Relaxed crystal structures

CsAg3S2 (R-3m), relaxed in r2SCAN:
{"group": "R-3m", "cell": {"a": 5.79, "c": 21.424}, "sites": [["Cs", "3b", 0, 0, 0.5], ["Ag", "9e", 0.5, 0, 0], ["S", "6c", 0, 0, 0.2532]]}
